Relaxed structures: P63/mmc Nb4AlC3(0001) on C2/c Bi2Se3O10(100)

14 cells of Nb4AlC3(0001) on 2 of Bi2Se3O10(100), with [5-4-10] along [001]; the film is strained by +3.2% and −3.2% in the plane and +0.2% along its normal. The learned potential PET-MAD placed the film on the substrate, for up to three pairs of terminations. DFT then relaxed up to 6 Å on each side of the interface, with the rest of the substrate held and the rest of the film rigid, and the same atoms of each slab alone.

The interface (14 Al, 24 Bi, 42 C, 56 Nb, 120 O and 36 Se atoms), relaxed in r2SCAN+rVV10:
292
Lattice="0 8.0286 0 -14.8337 0 0 0 0 48" pbc="T T F"
O -12.103 4.581 7.099
O -4.686 4.581 7.099
O -10.008 6.294 7.622
O -2.591 6.294 7.622
Se -10.785 4.921 7.956
Se -3.368 4.921 7.956
O -9.779 3.587 8.17
O -2.362 3.587 8.17
O -8.781 1.399 9.387
O -1.364 1.399 9.387
Se -14.413 3.93 9.511
Se -6.996 3.93 9.511
O -11.251 4.991 9.635
O -3.834 4.991 9.635
Se -8.218 7.856 9.552
Se -0.801 7.856 9.552
O -14.043 5.569 9.766
O -6.626 5.569 9.766
Bi -10.189 2.897 10.351
Bi -2.772 2.897 10.351
O -13.271 3.025 10.392
O -5.854 3.025 10.392
Bi -12.301 6.809 10.453
Bi -4.884 6.809 10.453
O -9.388 7.113 10.563
O -1.971 7.113 10.563
O -8.277 3.883 10.726
O -0.86 3.883 10.726
O -14.353 0.028 10.757
O -6.937 0.028 10.757
O -11.957 0.779 12.02
O -4.54 0.779 12.02
O -10.316 4.747 12.198
O -2.9 4.747 12.198
O -12.781 5.735 12.243
O -5.364 5.735 12.243
O -9.436 1.629 12.267
O -2.019 1.629 12.267
Bi -13.88 1.98 12.338
Bi -6.463 1.98 12.338
Bi -8.545 6.097 12.404
Bi -1.128 6.097 12.404
O -12.129 3.248 13.019
O -4.712 3.248 13.019
Se -10.63 0.907 13.208
Se -3.213 0.907 13.208
O -10.244 7.267 13.208
O -2.827 7.267 13.208
Se -11.681 4.854 13.257
Se -4.264 4.854 13.257
O -14.746 3.872 13.677
O -7.329 3.872 13.677
O -7.504 7.886 13.677
O -0.087 7.886 13.677
O -13.108 1.313 14.79
O -5.691 1.313 14.79
O -9.143 5.327 14.79
O -1.726 5.327 14.79
Se -8.253 3.958 15.049
Se -0.836 3.958 15.049
Se -13.998 7.972 15.049
Se -6.581 7.972 15.049
O -9.143 2.588 15.308
O -1.726 2.588 15.308
O -13.108 6.603 15.308
O -5.691 6.603 15.308
O -7.504 0.029 16.421
O -0.087 0.029 16.421
O -14.746 4.043 16.421
O -7.329 4.043 16.421
Se -11.679 2.959 16.838
Se -4.262 2.959 16.838
Se -10.572 6.973 16.838
Se -3.155 6.973 16.838
O -10.188 0.603 16.894
O -2.772 0.603 16.894
O -12.062 4.617 16.894
O -4.645 4.617 16.894
Bi -8.496 1.843 17.703
Bi -1.079 1.843 17.703
Bi -13.754 5.857 17.703
Bi -6.337 5.857 17.703
O -12.877 2.198 17.798
O -5.461 2.198 17.798
O -9.373 6.212 17.798
O -1.956 6.212 17.798
O -10.399 3.033 18.052
O -2.982 3.033 18.052
O -11.851 7.047 18.052
O -4.435 7.047 18.052
O -8.143 3.907 19.313
O -0.726 3.907 19.313
O -14.107 7.921 19.313
O -6.691 7.921 19.313
O -9.169 0.728 19.567
O -1.752 0.728 19.567
O -13.082 4.742 19.567
O -5.665 4.742 19.567
Bi -12.205 1.083 19.663
Bi -4.788 1.083 19.663
Bi -10.046 5.097 19.663
Bi -2.629 5.097 19.663
O -13.897 2.323 20.471
O -6.48 2.323 20.471
Se -14.28 3.981 20.527
Se -6.863 3.981 20.527
O -8.354 6.337 20.471
O -0.937 6.337 20.471
Se -7.971 7.996 20.527
Se -0.554 7.996 20.527
O -11.213 2.897 20.944
O -3.796 2.897 20.944
O -11.038 6.911 20.944
O -3.621 6.911 20.944
O -12.851 0.337 22.057
O -5.434 0.337 22.057
O -9.399 4.352 22.057
O -1.982 4.352 22.057
Se -10.289 2.982 22.316
Se -2.872 2.982 22.316
Se -11.961 6.997 22.316
Se -4.545 6.997 22.316
O -9.399 1.613 22.575
O -1.982 1.613 22.575
O -12.851 5.627 22.575
O -5.434 5.627 22.575
O -11.213 3.068 23.689
O -3.796 3.068 23.689
O -11.038 7.082 23.689
O -3.621 7.082 23.689
Se -14.271 1.969 23.947
O -13.861 3.596 23.976
Se -6.878 2.128 24.095
Se -7.837 6.102 24.133
Se -0.691 5.863 24.314
O -8.327 7.746 24.316
O -0.889 7.593 24.424
O -6.431 3.66 24.713
O -13.019 1.186 24.767
Bi -10.095 0.807 24.911
O -5.928 1.022 24.948
Bi -12.232 4.88 24.942
O -9.026 5.235 24.933
O -8.369 2.261 25.05
Bi -4.482 5.081 25.011
Bi -2.492 0.834 25.153
O -1.903 5.189 25.248
O -0.549 2.003 25.384
O -6.59 6.149 25.371
O -14.195 5.846 25.456
O -10.358 3.421 26.499
Bi -7.97 3.92 26.637
Bi -13.868 0.326 26.744
O -4.303 6.678 26.733
O -12.875 3.704 26.752
O -4.796 3.947 26.924
O -11.873 6.555 26.934
Bi -6.41 0.33 26.986
O -2.444 2.755 27.043
O -9.415 7.426 27.012
O -1.912 7.632 27.025
O -11.752 1.314 27.067
O -4.389 1.272 27.155
O -6.984 2.236 27.357
Bi -0.419 3.641 27.468
Se -11.568 2.93 27.598
Se -3.973 2.807 27.825
Se -3.249 7.14 28.001
Se -10.75 7.204 28.026
O -14.443 1.847 28.106
O -2.785 5.657 28.816
Se -14.398 6.748 29.116
Se -9.024 2.222 29.172
O -10.357 5.791 29.255
O -0.57 3.556 29.745
O -12.291 1.144 29.833
O -2.453 1.115 29.845
O -6.627 4.516 29.844
O -7.636 7.309 29.821
O -5.598 1.53 29.874
Nb -13.656 2.248 30.924
Nb -4.154 0.592 30.987
Nb -7.383 1.029 30.989
Nb -1.993 2.739 31.029
Nb -5.334 3.357 30.995
Nb -11.47 4.63 30.955
Nb -14.742 5.075 31.049
Nb -3.111 5.664 30.97
Nb -6.363 6.205 30.997
Nb -9.394 6.769 30.996
Nb -12.691 7.476 31.02
Nb -1.038 7.955 31.021
Nb -10.648 1.635 31.073
Nb -8.369 3.899 31.066
C -13.296 3.972 32.113
C -11.254 6.272 32.148
C -9.16 0.501 32.173
C -0.594 1.665 32.153
C -3.827 2.222 32.201
C -6.985 2.825 32.209
C -10.224 3.397 32.172
C -1.722 4.576 32.156
C -4.815 5.104 32.151
C -8.041 5.697 32.215
C -14.393 6.845 32.232
C -2.754 7.359 32.161
C -5.934 7.962 32.211
C -12.36 1.085 32.338
Nb -14.089 0.542 33.497
Nb -2.411 1.089 33.496
Nb -5.585 1.679 33.463
Nb -8.763 2.259 33.486
Nb -11.954 2.86 33.477
Nb -0.283 3.41 33.489
Nb -3.45 3.945 33.465
Nb -6.586 4.579 33.49
Nb -9.814 5.125 33.475
Nb -12.965 5.691 33.471
Nb -1.341 6.266 33.48
Nb -4.479 6.824 33.456
Nb -7.702 7.448 33.482
Nb -10.836 7.966 33.489
C -4.151 0.545 34.822
C -7.34 1.13 34.826
C -10.513 1.703 34.824
C -13.694 2.279 34.833
C -2.018 2.838 34.823
C -5.208 3.419 34.833
C -8.385 3.989 34.822
C -11.562 4.569 34.833
C -14.738 5.136 34.824
C -3.093 5.697 34.833
C -6.267 6.288 34.829
C -9.449 6.855 34.841
C -12.639 7.426 34.83
C -0.982 7.997 34.847
Nb -9.089 0.566 36.151
Nb -12.267 1.139 36.151
Nb -0.612 1.713 36.151
Nb -3.791 2.286 36.151
Nb -6.97 2.86 36.151
Nb -10.148 3.433 36.151
Nb -13.327 4.007 36.151
Nb -1.672 4.58 36.151
Nb -4.851 5.153 36.151
Nb -8.029 5.727 36.151
Nb -11.208 6.301 36.151
Nb -14.386 6.874 36.151
Nb -2.732 7.447 36.151
Nb -5.91 8.021 36.151
C -10.846 0.008 37.454
C -14.024 0.582 37.454
C -2.369 1.155 37.454
C -5.548 1.728 37.454
C -8.726 2.302 37.454
C -11.905 2.875 37.454
C -0.25 3.449 37.454
C -3.429 4.022 37.454
C -6.607 4.596 37.454
C -9.786 5.169 37.454
C -12.965 5.743 37.454
C -1.31 6.316 37.454
C -4.488 6.89 37.454
C -7.667 7.463 37.454
Nb -0.947 0.022 38.632
Nb -4.126 0.595 38.632
Nb -7.304 1.169 38.632
Nb -10.483 1.742 38.632
Nb -13.662 2.316 38.632
Nb -2.007 2.889 38.632
Nb -5.185 3.463 38.632
Nb -8.364 4.036 38.632
Nb -11.543 4.61 38.632
Nb -14.721 5.183 38.632
Nb -3.066 5.756 38.632
Nb -6.245 6.33 38.632
Nb -9.424 6.903 38.632
Nb -12.602 7.477 38.632
Al -5.869 0.052 40.842
Al -9.048 0.625 40.842
Al -12.226 1.198 40.842
Al -0.571 1.772 40.842
Al -3.75 2.345 40.842
Al -6.929 2.919 40.842
Al -10.107 3.492 40.842
Al -13.286 4.066 40.842
Al -1.631 4.639 40.842
Al -4.81 5.213 40.842
Al -7.988 5.786 40.842
Al -11.167 6.36 40.842
Al -14.345 6.933 40.842
Al -2.69 7.507 40.842

The strained slab of P63/mmc Nb4AlC3(0001) alone (14 Al, 42 C and 56 Nb atoms), relaxed in r2SCAN+rVV10:
112
Lattice="0 8.0286 0 -14.8337 0 0 0 0 23.04" pbc="T T F"
Nb -4.066 0.548 6.624
Nb -7.245 1.121 6.624
Nb -10.423 1.695 6.624
Nb -13.602 2.268 6.624
Nb -1.947 2.842 6.624
Nb -5.125 3.415 6.625
Nb -8.304 3.989 6.624
Nb -11.483 4.562 6.625
Nb -14.661 5.136 6.624
Nb -3.006 5.709 6.624
Nb -6.185 6.282 6.624
Nb -9.364 6.856 6.624
Nb -12.542 7.429 6.624
Nb -0.887 8.003 6.624
C -9.003 0.568 7.748
C -12.182 1.141 7.748
C -0.527 1.715 7.748
C -3.706 2.288 7.748
C -6.884 2.862 7.748
C -10.063 3.435 7.748
C -13.242 4.009 7.748
C -1.586 4.582 7.748
C -4.765 5.156 7.748
C -7.944 5.729 7.748
C -11.122 6.303 7.748
C -14.301 6.876 7.748
C -2.646 7.45 7.748
C -5.824 8.023 7.748
Nb -10.766 0.009 9.078
Nb -13.945 0.582 9.079
Nb -2.289 1.156 9.079
Nb -5.468 1.729 9.079
Nb -8.647 2.303 9.078
Nb -11.825 2.876 9.079
Nb -0.171 3.45 9.079
Nb -3.349 4.023 9.078
Nb -6.528 4.596 9.079
Nb -9.706 5.17 9.078
Nb -12.885 5.744 9.079
Nb -1.23 6.317 9.078
Nb -4.409 6.89 9.079
Nb -7.587 7.464 9.079
C -0.863 0.027 10.417
C -4.042 0.6 10.417
C -7.221 1.174 10.417
C -10.399 1.747 10.417
C -13.578 2.321 10.417
C -1.923 2.894 10.417
C -5.101 3.468 10.417
C -8.28 4.041 10.417
C -11.459 4.615 10.417
C -14.637 5.188 10.417
C -2.982 5.762 10.417
C -6.161 6.335 10.417
C -9.34 6.909 10.417
C -12.518 7.482 10.417
Nb -5.798 0.044 11.74
Nb -8.977 0.617 11.74
Nb -12.156 1.191 11.74
Nb -0.501 1.764 11.74
Nb -3.679 2.338 11.74
Nb -6.858 2.911 11.74
Nb -10.037 3.485 11.74
Nb -13.215 4.058 11.74
Nb -1.56 4.632 11.74
Nb -4.739 5.205 11.74
Nb -7.917 5.779 11.74
Nb -11.096 6.352 11.74
Nb -14.275 6.926 11.74
Nb -2.62 7.499 11.74
C -10.734 0.06 13.043
C -13.913 0.633 13.043
C -2.257 1.207 13.043
C -5.436 1.78 13.043
C -8.615 2.353 13.043
C -11.793 2.927 13.043
C -0.138 3.5 13.043
C -3.317 4.074 13.043
C -6.496 4.647 13.043
C -9.674 5.221 13.043
C -12.853 5.794 13.043
C -1.198 6.368 13.043
C -4.377 6.941 13.043
C -7.555 7.515 13.043
Nb -0.835 0.073 14.221
Nb -4.014 0.647 14.221
Nb -7.193 1.22 14.221
Nb -10.371 1.794 14.221
Nb -13.55 2.367 14.221
Nb -1.895 2.941 14.221
Nb -5.074 3.514 14.221
Nb -8.252 4.088 14.221
Nb -11.431 4.661 14.221
Nb -14.61 5.235 14.221
Nb -2.954 5.808 14.221
Nb -6.133 6.382 14.221
Nb -9.312 6.955 14.221
Nb -12.49 7.529 14.221
Al -5.757 0.103 16.431
Al -8.936 0.677 16.431
Al -12.115 1.25 16.431
Al -0.46 1.824 16.431
Al -3.638 2.397 16.431
Al -6.817 2.97 16.431
Al -9.996 3.544 16.431
Al -13.174 4.117 16.431
Al -1.519 4.691 16.431
Al -4.698 5.264 16.431
Al -7.877 5.838 16.431
Al -11.055 6.411 16.431
Al -14.234 6.985 16.431
Al -2.579 7.558 16.431
